Relaxed point defects in Y3ONS2 (C2/m)

Each is one defect in a periodic cell, named by the atoms that it adds and removes. Nearby atoms may have rearranged, and its site needn't be the most stable one. Unless it was free, the lattice is the bulk crystal's, which may come from another functional.

Y in place of one N atom (N7O8S16Y25, charge -2), loosely relaxed in r2SCAN:
56
Lattice="-7.5664 5.7383 -0.0171 -1.5978 3.8255 9.3859 7.5664 9.5639 0.0171" pbc="T T T"
Y -1.784 5.73 0.535
Y -1.822 9.537 0.521
Y -1.648 1.93 0.612
Y 5.773 7.671 0.554
O 0.419 1.939 1.304
O 0.373 5.772 1.297
O 0.29 9.46 1.347
O 0.309 13.46 1.328
S -4.571 5.739 1.4
S -4.572 9.584 1.376
S 2.995 7.647 1.464
S 3.063 11.473 1.681
N -1.806 7.632 1.834
N -1.774 11.473 1.804
N -1.714 3.853 1.856
N 5.828 9.584 1.885
Y 0.383 11.469 2.334
Y 0.409 3.872 2.49
Y 0.301 7.618 2.54
Y 0.386 15.318 2.524
Y -3.485 3.857 3.147
Y -3.574 7.65 3.078
Y -3.515 11.466 3.088
Y 4.099 9.542 3.193
S -6.26 7.717 4.285
S 1.334 13.316 4.269
S 1.329 5.753 4.397
S 1.315 9.554 4.391
S -2.756 5.783 4.946
S -2.904 9.547 4.97
S 4.732 11.476 5.038
S -2.846 13.349 5.015
Y 2.131 15.298 5.881
Y 1.946 7.664 6.292
Y -5.718 9.511 6.26
Y 1.867 11.529 6.273
Y -2.024 3.889 6.866
Y -1.977 7.66 6.895
Y -2.05 11.393 6.867
Y -1.932 15.303 7.02
N 0.16 7.661 7.515
N -7.481 9.684 7.513
N 0.081 11.348 7.513
S -4.567 7.689 7.91
S -4.644 11.446 7.942
S 3.026 13.35 7.942
S 2.966 9.583 7.961
O -2.002 5.792 8.101
O -2.015 9.522 8.103
O -2.046 13.281 8.083
O -2.02 17.279 8.067
Y 1.459 15.284 8.533
Y 0.168 5.803 8.853
Y 0.155 9.514 8.857
Y -0.04 13.045 8.929
Y -0.004 17.539 8.914

Y in place of one N atom (N7O8S16Y25, charge +3, atomic moments summing to 0.9 μB), loosely relaxed in r2SCAN:
56
Lattice="-7.5664 5.7383 -0.0171 -1.5978 3.8255 9.3859 7.5664 9.5639 0.0171" pbc="T T T"
Y 5.806 7.645 0.402
Y -1.298 2.245 0.535
Y -1.775 5.807 0.549
Y -1.939 9.611 0.507
O 0.401 5.863 1.319
S 2.98 7.874 1.306
O 0.248 13.481 1.34
O 0.603 1.988 1.408
S -4.587 9.638 1.392
O 0.162 9.62 1.353
S -4.583 5.702 1.494
N 5.64 9.786 1.518
N -1.915 11.578 1.743
N -1.842 7.692 1.815
N -1.626 3.969 1.898
S 2.735 11.689 1.86
Y 0.247 7.708 2.519
Y 0.123 11.527 2.543
Y 0.267 15.361 2.484
Y 0.486 3.981 2.574
Y -3.632 11.572 3.015
Y -3.34 3.892 3.142
Y -3.582 7.689 3.062
Y 4.062 9.629 3.168
S 1.31 9.536 4.349
S -6.238 7.679 4.435
S 1.251 5.739 4.502
S 0.895 13.458 4.502
S 5.158 11.434 4.795
S -2.892 9.594 4.901
S -2.962 13.393 4.918
S -2.879 5.793 4.974
Y 2.08 15.25 6.019
Y 1.604 11.418 6.199
Y 1.919 7.664 6.302
Y -5.546 9.495 6.347
Y -1.708 3.791 6.816
Y -2.158 11.379 6.832
Y -2.136 15.31 6.825
Y -1.898 7.619 6.867
S 3.215 13.128 7.32
N -0.062 11.385 7.509
N 0.186 7.657 7.565
N -7.257 9.5 7.629
S 2.9 9.656 7.891
O -1.808 5.693 8.027
S -4.67 7.348 8.039
S -4.625 11.463 7.974
O -2.204 13.421 7.978
O -1.827 17.11 8.019
O -2.084 9.455 8.075
Y 0.098 9.535 8.855
Y -7.265 11.474 8.863
Y -0.323 13.087 8.898
Y 0.173 17.3 9.038
Y 2.295 14.266 9.372

Y in place of one N atom (N7O8S16Y25, charge +5, atomic moments summing to 0.5 μB), loosely relaxed in r2SCAN:
56
Lattice="-7.5664 5.7383 -0.0171 -1.5978 3.8255 9.3859 7.5664 9.5639 0.0171" pbc="T T T"
Y 3.951 9.745 0.218
Y -1.586 13.214 0.398
Y -1.462 2.212 0.462
Y -1.812 5.816 0.517
Y -1.972 9.584 0.54
O 0.328 5.843 1.332
O 0.337 13.449 1.346
O 0.446 1.989 1.363
S 2.884 7.743 1.423
S -4.634 9.648 1.417
O 0.165 9.58 1.365
S -4.633 5.757 1.469
N 5.602 9.659 1.511
S 2.808 11.579 1.551
N -1.729 3.926 1.824
N -1.886 7.69 1.813
N -1.851 11.535 1.8
Y 0.301 15.367 2.479
Y 0.382 3.957 2.553
Y 0.181 7.667 2.556
Y 0.209 11.489 2.569
Y -3.455 3.886 3.068
Y -3.61 7.707 3.065
Y -3.599 11.515 3.072
Y 3.97 9.594 3.308
S 1.34 9.576 4.372
S 1.135 13.461 4.436
S 1.239 5.75 4.489
S -6.306 7.667 4.455
S 5.015 11.475 4.784
S -2.808 5.791 4.899
S -2.87 9.599 4.922
S -2.907 13.392 4.926
Y -5.302 5.741 5.977
Y 1.635 11.481 6.249
Y 1.895 7.667 6.318
Y -5.543 9.56 6.317
Y -1.651 3.847 6.775
Y -2.248 15.363 6.761
Y -1.888 7.671 6.855
Y -2.129 11.409 6.861
S 3.301 13.218 7.331
N 0.182 7.716 7.581
N -7.244 9.567 7.638
N -0.017 11.549 7.615
S 2.896 9.689 7.917
O -1.845 5.735 8.005
S -4.655 7.469 7.95
S -4.612 11.513 7.972
O -2.193 13.522 7.993
O -1.708 17.045 7.991
O -2.057 9.526 8.065
Y 0.075 9.582 8.897
Y -7.311 11.533 8.874
Y -0.377 13.288 8.904
Y 0.269 17.373 9.013

Y in place of one N atom (N7O8S16Y25, charge -1, atomic moments summing to 0.7 μB), loosely relaxed in r2SCAN:
56
Lattice="-7.5664 5.7383 -0.0171 -1.5978 3.8255 9.3859 7.5664 9.5639 0.0171" pbc="T T T"
Y -1.782 5.73 0.521
Y 5.771 7.671 0.545
Y -1.824 9.541 0.519
Y -1.65 1.927 0.6
O 0.417 1.933 1.307
O 0.37 5.769 1.301
O 0.308 13.464 1.327
S -4.564 5.736 1.408
O 0.288 9.463 1.351
S -4.566 9.587 1.395
S 2.994 7.645 1.467
S 3.048 11.469 1.684
N -1.72 3.847 1.844
N -1.81 7.631 1.824
N -1.78 11.477 1.799
N 5.818 9.583 1.88
Y 0.37 11.468 2.346
Y 0.399 3.872 2.485
Y 0.293 7.617 2.541
Y 0.372 15.319 2.515
Y -3.473 3.854 3.131
Y -3.563 7.647 3.068
Y -3.508 11.476 3.085
Y 4.09 9.54 3.18
S -6.265 7.714 4.29
S 1.321 13.324 4.279
S 1.334 5.745 4.41
S 1.291 9.558 4.405
S -2.72 5.779 4.927
S -2.915 9.547 4.955
S 4.707 11.472 5.023
S -2.855 13.36 5.005
Y -5.412 5.735 5.848
Y 1.943 7.668 6.298
Y -5.727 9.504 6.277
Y 1.847 11.531 6.285
Y -2.008 3.883 6.876
Y -1.961 7.659 6.903
Y -2.043 11.402 6.877
Y -1.925 15.302 7.029
N 0.169 7.663 7.534
N -7.476 9.678 7.533
N 0.08 11.359 7.53
S -4.553 7.686 7.907
S -4.643 11.451 7.939
S 3.033 13.345 7.932
S 2.962 9.584 7.963
O -1.998 5.787 8.091
O -2.01 9.528 8.092
O -2.043 13.299 8.078
O -2.013 17.261 8.061
Y 1.467 15.282 8.516
Y 0.171 5.801 8.856
Y 0.156 9.519 8.864
Y -0.034 13.057 8.944
Y 0.003 17.524 8.927

Y in place of one S atom (N8O8S15Y25, charge +1, atomic moments summing to 1.4 μB), relaxed in r2SCAN:
56
Lattice="-7.5664 5.7383 -0.0171 -1.5978 3.8255 9.3859 7.5664 9.5639 0.0171" pbc="T T T"
Y -1.789 1.899 0.525
Y -1.748 9.554 0.544
Y -1.756 13.38 0.51
Y -1.767 5.748 0.554
O 0.347 1.917 1.247
O 0.459 5.732 1.328
O 0.39 9.572 1.272
O 0.379 13.382 1.315
S -4.611 5.757 1.369
S 3.102 7.656 1.403
S -4.464 9.54 1.373
S 3.022 11.478 1.419
N 5.821 9.588 1.816
N -1.728 11.445 1.813
N -1.695 4.056 2.18
N -1.671 7.444 2.159
Y 0.569 3.73 2.362
Y 0.587 7.745 2.385
Y 0.384 11.486 2.471
Y 0.37 15.287 2.457
Y -3.7 3.822 3.148
Y 4.083 9.587 3.112
Y -3.461 11.464 3.086
Y -3.648 7.66 3.171
Y -1.305 5.724 3.846
S 1.364 5.739 4.393
S -6.289 7.657 4.392
S 1.324 9.552 4.393
S 1.243 13.396 4.433
S -2.979 9.596 5.031
S 4.6 11.462 5.027
S -2.89 13.386 4.969
Y 1.912 7.669 6.341
Y -5.643 9.542 6.322
Y 1.908 11.467 6.309
Y 1.895 15.308 6.32
Y -2.027 3.789 6.927
Y -2.015 7.681 6.948
Y -1.985 11.482 6.931
Y -1.994 15.3 6.912
N -7.437 9.55 7.503
N 0.147 15.309 7.538
N 0.137 7.65 7.554
N 0.15 11.48 7.558
S -4.618 7.65 8.019
S 2.953 9.555 7.989
S -4.615 11.478 8.005
S 2.938 13.401 7.973
O -2.036 5.728 8.057
O -1.989 9.593 8.134
O -2 13.394 8.1
O -1.992 17.19 8.1
Y 0.143 5.705 8.811
Y 0.176 13.408 8.826
Y 0.177 9.57 8.853
Y 0.152 17.224 8.867

Y in place of one S atom (N8O8S15Y25, charge +3), loosely relaxed in r2SCAN:
56
Lattice="-7.5664 5.7383 -0.0171 -1.5978 3.8255 9.3859 7.5664 9.5639 0.0171" pbc="T T T"
Y -1.805 1.816 0.453
Y -1.757 9.644 0.455
Y -1.756 13.375 0.499
Y -1.761 5.758 0.592
O 0.315 1.934 1.232
O 0.354 9.554 1.25
O 0.451 5.735 1.315
S -4.463 9.571 1.347
O 0.392 13.381 1.319
S -4.588 5.765 1.438
S 3.102 7.648 1.389
S 3.025 11.441 1.401
N 5.81 9.571 1.796
N -1.734 11.454 1.795
Y 0.567 3.726 2.354
N -1.701 4.167 2.367
N -1.674 7.337 2.365
Y 0.624 7.766 2.378
Y 0.367 11.48 2.467
Y 0.344 15.284 2.459
Y -3.739 7.758 3.108
Y 4.087 9.557 3.107
Y -3.446 11.483 3.08
Y 3.779 13.292 3.106
Y -1.315 5.75 3.845
S 1.373 5.721 4.398
S -6.287 7.665 4.394
S 1.341 9.549 4.384
S 1.249 13.405 4.431
S -2.948 9.542 5.017
S 4.625 11.509 4.994
S -2.883 13.378 4.965
Y 1.929 7.664 6.34
Y -5.625 9.545 6.349
Y 1.903 11.466 6.299
Y 1.908 15.311 6.328
Y -1.981 11.486 6.921
Y -1.961 15.303 6.879
Y -2.015 3.746 6.955
Y -2.028 7.719 7.004
N 0.131 7.647 7.532
N -7.425 9.548 7.517
N 0.147 11.478 7.547
N 0.168 15.313 7.537
O -2.035 5.711 8.028
S 2.969 9.562 7.973
S -4.601 11.48 8.045
S 2.947 13.388 7.965
S -4.609 7.655 8.07
O -1.989 13.413 8.066
O -1.98 17.184 8.092
O -2.002 9.59 8.15
Y 0.135 5.712 8.8
Y 0.182 9.583 8.841
Y 0.174 13.4 8.808
Y 0.156 17.208 8.872

Y in place of one S atom (N8O8S15Y25, charge +5), loosely relaxed in r2SCAN:
56
Lattice="-7.5664 5.7383 -0.0171 -1.5978 3.8255 9.3859 7.5664 9.5639 0.0171" pbc="T T T"
Y -1.795 1.731 0.317
Y -1.764 9.691 0.407
Y -1.76 13.353 0.513
Y -1.763 5.785 0.659
O 0.278 1.986 1.146
O 0.434 5.736 1.32
O 0.319 9.527 1.261
S -4.488 9.636 1.297
S 3.044 11.37 1.326
S -4.572 5.77 1.449
S 3.088 7.647 1.401
O 0.408 13.365 1.352
N 5.821 9.566 1.76
N -1.75 11.452 1.814
Y 0.51 3.763 2.368
Y 0.604 7.749 2.426
Y 0.345 15.299 2.435
N -1.732 4.263 2.531
N -1.703 7.292 2.506
Y 0.348 11.453 2.48
Y -3.801 7.867 2.969
Y 3.732 13.184 2.97
Y 4.113 9.533 3.094
Y -3.455 11.501 3.086
Y -1.437 5.785 4
S 1.233 5.706 4.438
S -6.195 7.633 4.379
S 1.373 9.557 4.374
S 1.363 13.451 4.413
S -2.947 9.465 5.01
S 4.664 11.559 4.956
S -2.877 13.37 4.959
Y 1.93 7.684 6.343
Y 1.912 11.467 6.278
Y -5.604 9.533 6.372
Y 1.836 15.311 6.388
Y -1.973 11.504 6.915
Y -1.97 15.274 6.873
Y -1.932 3.602 6.979
Y -1.981 7.855 7.071
N 0.157 11.492 7.528
N 0.149 7.701 7.562
N -7.387 9.495 7.564
N 0.148 15.293 7.567
O -2.014 5.697 7.787
S 2.987 13.372 7.91
S 2.984 9.584 7.962
S -4.573 7.637 8.091
S -4.604 11.487 8.053
O -1.984 13.41 8.055
O -1.957 17.129 8.131
O -2.003 9.655 8.2
Y 0.136 5.73 8.754
Y 0.162 13.362 8.828
Y 0.21 9.634 8.865
Y 0.178 17.177 8.923

Y in place of one S atom (N8O8S15Y25, charge -1, atomic moments summing to 1.2 μB), loosely relaxed in r2SCAN:
56
Lattice="-7.5664 5.7383 -0.0171 -1.5978 3.8255 9.3859 7.5664 9.5639 0.0171" pbc="T T T"
Y -1.797 1.892 0.44
Y -1.809 9.57 0.532
Y -1.826 5.776 0.56
Y 5.762 7.626 0.565
O 0.331 1.876 1.187
O 0.351 5.744 1.325
O 0.361 9.584 1.298
O 0.372 13.4 1.288
S -4.552 5.733 1.44
S 2.98 7.642 1.409
S -4.591 9.517 1.423
S 2.997 11.504 1.424
N -1.769 3.773 1.702
N -1.78 7.691 1.784
N 5.787 9.565 1.817
N -1.759 11.485 1.83
Y 0.368 15.309 2.425
Y 0.309 3.824 2.476
Y 0.319 7.656 2.496
Y 0.375 11.482 2.457
Y -3.38 3.841 3.127
Y 4.013 9.562 3.053
Y -3.534 11.46 3.056
Y -3.402 7.577 3.213
S 1.508 5.787 4.337
S -6.197 7.576 4.331
S 1.296 9.609 4.387
S 1.312 13.396 4.401
S -2.869 13.41 4.939
S -2.992 9.656 5.017
S 4.545 11.368 5.023
Y -0.909 5.788 5.52
Y -5.737 9.546 6.209
Y 1.945 7.691 6.278
Y 1.855 11.473 6.292
Y 1.878 15.295 6.303
Y -2.153 3.594 6.948
Y -2.023 11.524 6.92
Y -2.003 15.243 6.91
Y -2.216 7.887 6.986
N 0.042 7.584 7.355
N -7.533 9.618 7.463
N 0.109 11.463 7.568
N 0.127 15.284 7.556
O -2.063 5.751 7.793
S -4.681 11.48 7.936
S -4.736 7.688 7.965
S 2.893 9.562 7.986
S 2.883 13.367 7.988
O -2.022 13.391 8.096
O -2.022 17.091 8.126
O -2.035 9.688 8.161
Y 0.118 5.755 8.814
Y 0.119 9.56 8.871
Y 0.138 13.38 8.887
Y 0.142 17.212 8.858

Y in place of one S atom (N8O8S15Y25, charge +2, atomic moments summing to 0.7 μB), loosely relaxed in r2SCAN:
56
Lattice="-7.5664 5.7383 -0.0171 -1.5978 3.8255 9.3859 7.5664 9.5639 0.0171" pbc="T T T"
Y -1.791 1.865 0.489
Y -1.749 9.585 0.518
Y -1.753 13.378 0.504
Y -1.767 5.75 0.562
O 0.336 1.921 1.235
O 0.455 5.737 1.328
O 0.379 9.567 1.266
O 0.388 13.382 1.316
S -4.588 5.759 1.433
S 3.105 7.653 1.392
S -4.465 9.557 1.367
S 3.028 11.457 1.41
N 5.818 9.58 1.805
N -1.728 11.45 1.808
N -1.706 4.097 2.237
N -1.677 7.405 2.236
Y 0.555 3.731 2.359
Y 0.609 7.751 2.38
Y 0.379 11.483 2.473
Y 0.36 15.285 2.458
Y -3.721 3.753 3.124
Y -3.683 7.727 3.149
Y 4.089 9.568 3.107
Y -3.455 11.483 3.082
Y -1.295 5.758 3.835
S 1.358 5.732 4.399
S -6.29 7.661 4.395
S 1.33 9.544 4.392
S 1.249 13.399 4.433
S -2.982 9.602 5.027
S 4.606 11.457 5.016
S -2.888 13.383 4.969
Y 1.926 7.669 6.346
Y -5.634 9.543 6.339
Y 1.907 11.467 6.306
Y 1.887 15.306 6.327
Y -2.022 3.762 6.93
Y -1.983 11.486 6.93
Y -1.986 15.295 6.905
Y -2.023 7.706 6.958
N 0.132 7.647 7.536
N -7.433 9.55 7.514
N 0.151 15.309 7.544
N 0.149 11.477 7.556
O -2.039 5.724 8.024
S -4.617 7.648 8.034
S 2.959 9.558 7.989
S -4.612 11.479 8.025
S 2.944 13.398 7.964
O -1.994 9.59 8.137
O -1.996 13.398 8.092
O -1.986 17.19 8.094
Y 0.134 5.713 8.801
Y 0.178 9.574 8.848
Y 0.177 13.4 8.822
Y 0.153 17.216 8.87

Y in place of one S atom (N8O8S15Y25, charge +4, atomic moments summing to 0.5 μB), loosely relaxed in r2SCAN:
56
Lattice="-7.5664 5.7383 -0.0171 -1.5978 3.8255 9.3859 7.5664 9.5639 0.0171" pbc="T T T"
Y -1.8 1.779 0.395
Y -1.759 9.662 0.439
Y -1.76 13.365 0.507
Y -1.765 5.77 0.61
O 0.3 1.952 1.201
O 0.439 5.737 1.324
O 0.343 9.548 1.255
S -4.474 9.599 1.329
O 0.397 13.374 1.333
S -4.584 5.766 1.439
S 3.098 7.648 1.392
S 3.034 11.413 1.37
N 5.813 9.568 1.781
N -1.742 11.453 1.806
Y 0.543 3.737 2.359
N -1.718 4.208 2.429
N -1.687 7.326 2.409
Y 0.623 7.767 2.397
Y 0.357 11.47 2.477
Y 0.341 15.29 2.451
Y -3.77 7.804 3.04
Y 3.752 13.245 3.042
Y 4.099 9.547 3.104
Y -3.45 11.494 3.087
Y -1.353 5.77 3.883
S 1.318 5.713 4.413
S -6.248 7.651 4.387
S 1.356 9.553 4.382
S 1.294 13.425 4.427
S -2.945 9.503 5.011
S 4.644 11.537 4.978
S -2.878 13.376 4.965
Y 1.931 7.671 6.341
Y 1.907 11.467 6.293
Y -5.617 9.541 6.356
Y 1.865 15.311 6.356
Y -1.976 11.494 6.918
Y -1.968 15.289 6.879
Y -1.979 3.68 6.972
Y -2.003 7.779 7.036
N 0.14 7.668 7.546
N -7.41 9.524 7.535
N 0.151 11.482 7.543
N 0.155 15.305 7.554
O -2.023 5.704 7.942
S 2.964 13.387 7.941
S 2.976 9.57 7.971
S -4.601 11.48 8.047
S -4.594 7.645 8.071
O -1.987 13.409 8.062
O -1.971 17.165 8.11
O -1.999 9.611 8.171
Y 0.135 5.717 8.783
Y 0.169 13.384 8.818
Y 0.195 9.603 8.855
Y 0.165 17.195 8.896

Y in place of one S atom (N8O8S15Y25, charge -2, atomic moments summing to 1.9 μB), relaxed in r2SCAN:
56
Lattice="-7.5664 5.7383 -0.0171 -1.5978 3.8255 9.3859 7.5664 9.5639 0.0171" pbc="T T T"
Y -1.802 1.9 0.463
Y -1.803 9.571 0.521
Y -1.818 5.776 0.553
Y -1.809 13.363 0.562
O 0.331 1.879 1.187
O 0.356 5.743 1.296
O 0.356 9.577 1.293
O 0.37 13.411 1.288
S -4.561 5.737 1.419
S 2.974 7.651 1.413
S -4.595 9.526 1.398
S 2.993 11.518 1.429
N -1.771 3.785 1.735
N -1.786 7.688 1.782
N 5.787 9.571 1.839
N -1.75 11.482 1.833
Y 0.37 15.314 2.437
Y 0.326 3.845 2.479
Y 0.311 7.636 2.515
Y 0.384 11.481 2.459
Y 4.011 9.574 3.078
Y -3.532 11.464 3.067
Y -3.396 3.855 3.154
Y -3.433 7.616 3.177
S 1.536 5.742 4.304
S -6.216 7.593 4.325
S 1.29 9.602 4.356
S 1.296 13.4 4.392
S -2.961 9.645 5.012
S 4.565 11.394 5.039
S -2.872 13.402 4.953
Y -0.787 5.747 5.546
Y -5.678 9.543 6.213
Y 1.916 7.681 6.25
Y 1.852 11.455 6.28
Y 1.878 15.298 6.289
Y -2.024 11.519 6.911
Y -2.012 15.252 6.906
Y -2.202 3.615 6.979
Y -2.219 7.862 6.979
N 0.023 7.575 7.377
N -7.543 9.618 7.403
N 0.121 15.295 7.541
N 0.105 11.473 7.561
O -2.081 5.74 7.833
S -4.664 11.48 7.937
S -4.731 7.671 7.989
S 2.895 9.554 7.981
S 2.859 13.368 8.013
O -2.033 9.674 8.148
O -2.02 13.391 8.091
O -2.034 17.089 8.146
Y 0.118 5.737 8.813
Y 0.131 17.222 8.847
Y 0.125 9.556 8.852
Y 0.127 13.388 8.887

N in place of one O atom (N17O15S32Y48, charge -1), relaxed in r2SCAN:
112
Lattice="1.5978 7.6511 -9.3859 1.5978 -7.6511 -9.3859 -15.1329 0 -0.0341" pbc="T T T"
Y -6.136 0.001 -18.264
O -3.984 0 -17.48
S -8.927 0.001 -17.369
N 1.448 0 -16.94
Y -3.995 -1.913 -16.317
Y -11.56 0 -16.333
Y -3.995 1.914 -16.317
Y -7.872 -1.917 -15.707
Y -0.305 0 -15.688
Y -7.873 1.918 -15.707
S -10.645 -1.91 -14.389
S -3.065 0 -14.371
S -10.645 1.91 -14.389
S -7.296 -3.839 -13.815
S 0.32 -1.915 -13.799
S -7.282 0.001 -13.842
S 0.319 1.915 -13.799
S -7.296 3.839 -13.815
Y -10.037 -3.825 -12.491
Y -2.46 -1.912 -12.458
Y -10.019 0 -12.473
Y -2.46 1.911 -12.458
Y -10.037 3.824 -12.491
Y 1.218 -3.829 -11.847
Y -6.344 -1.864 -11.845
Y 1.222 0 -11.848
Y -6.344 1.864 -11.845
Y 1.218 3.829 -11.847
N -4.221 -5.744 -11.227
N -11.796 -3.836 -11.242
N -4.191 -1.948 -11.226
N -11.789 0 -11.24
N -4.191 1.948 -11.226
N -11.796 3.836 -11.242
N -4.221 5.744 -11.227
S -8.994 -5.744 -10.834
S -1.407 -3.835 -10.806
S -9.021 -1.938 -10.83
S -1.402 0 -10.81
S -9.021 1.938 -10.83
S -1.407 3.834 -10.806
S -8.994 5.744 -10.835
O 1.208 -5.745 -10.683
O -6.36 -3.842 -10.689
O 1.21 -1.916 -10.687
N -6.356 0 -10.686
O 1.21 1.916 -10.687
O -6.36 3.841 -10.689
O 1.208 5.744 -10.683
Y -11.775 -5.742 -9.934
Y -4.214 -3.823 -9.92
Y -11.772 -1.917 -9.938
Y -4.256 -0.001 -9.917
Y -11.772 1.916 -9.938
Y -4.214 3.822 -9.921
Y -11.775 5.74 -9.934
Y -0.166 -5.739 -8.861
Y -7.725 -3.82 -8.88
Y -0.168 -1.913 -8.865
Y -7.705 0.001 -8.9
Y -0.168 1.914 -8.865
Y -7.725 3.821 -8.88
Y -0.166 5.74 -8.861
O -13.151 -5.74 -8.112
O -5.576 -3.83 -8.085
O -13.153 -1.915 -8.114
O -13.153 1.915 -8.114
O -5.576 3.831 -8.085
O -13.151 5.74 -8.112
S -2.95 -5.743 -7.961
S -10.529 -3.828 -7.987
S -2.949 -1.921 -7.956
S -10.533 0.001 -7.989
O -5.566 0.001 -8.013
S -2.949 1.922 -7.956
S -10.529 3.829 -7.987
S -2.95 5.744 -7.961
N -7.717 -5.741 -7.572
N -0.15 -3.828 -7.556
N -7.717 -1.934 -7.563
N -0.153 0 -7.558
N -7.717 1.934 -7.563
N -0.151 3.828 -7.556
N -7.717 5.741 -7.572
Y -13.159 -3.826 -6.95
Y -13.159 0 -6.954
Y -13.159 3.826 -6.95
Y -5.597 -1.915 -6.918
Y -5.597 1.915 -6.918
Y -1.905 -3.825 -6.307
Y -9.471 -1.91 -6.334
Y -1.912 0 -6.315
Y -9.471 1.911 -6.334
Y -1.906 3.826 -6.307
S -4.657 -3.829 -4.981
S -12.256 -1.911 -5.004
S -4.66 0 -4.963
S -12.256 1.91 -5.005
S -4.657 3.829 -4.981
S -1.295 -1.91 -4.409
S -8.872 0 -4.426
S -1.295 1.911 -4.409
Y -4.064 -1.915 -3.082
Y -11.635 0 -3.111
Y -4.064 1.914 -3.082
Y -7.949 -1.923 -2.475
Y -0.378 0 -2.462
Y -7.949 1.923 -2.475
N -13.387 0 -1.859
S -3.015 0 -1.424
O -7.959 0 -1.315
Y -5.811 -0.001 -0.535
